Relaxed surfaces of InTlPdPt (Cmcm)

Miller indices refer to the conventional cell with roughly a = 3.7 Å, b = 19.6 Å, c = 4.1 Å. A slab's termination, or an adsorbate's site, needn't be the most stable one. Unless it was free, the lattice is the bulk crystal's, which may come from another functional.

A (010) slab (4 In, 4 Pd, 4 Pt and 4 Tl atoms), relaxed in PBEsol:
16
Lattice="3.7578 0 0 0 4.0773 0 0 0 31.8946" pbc="T T F"
Tl 0 3.058 7.25
Pt 1.879 1.019 7.964
In 0 1.019 9.898
Pd 1.879 3.058 10.067
Pd 1.879 1.019 12.085
In 0 3.058 12.218
Pt 1.879 3.058 14.15
Tl 0 1.019 14.902
Tl 1.879 3.058 16.993
Pt 0 1.019 17.745
In 1.879 1.019 19.677
Pd 0 3.058 19.809
Pd 0 1.019 21.828
In 1.879 3.058 21.997
Pt 0 3.058 23.931
Tl 1.879 1.019 24.645
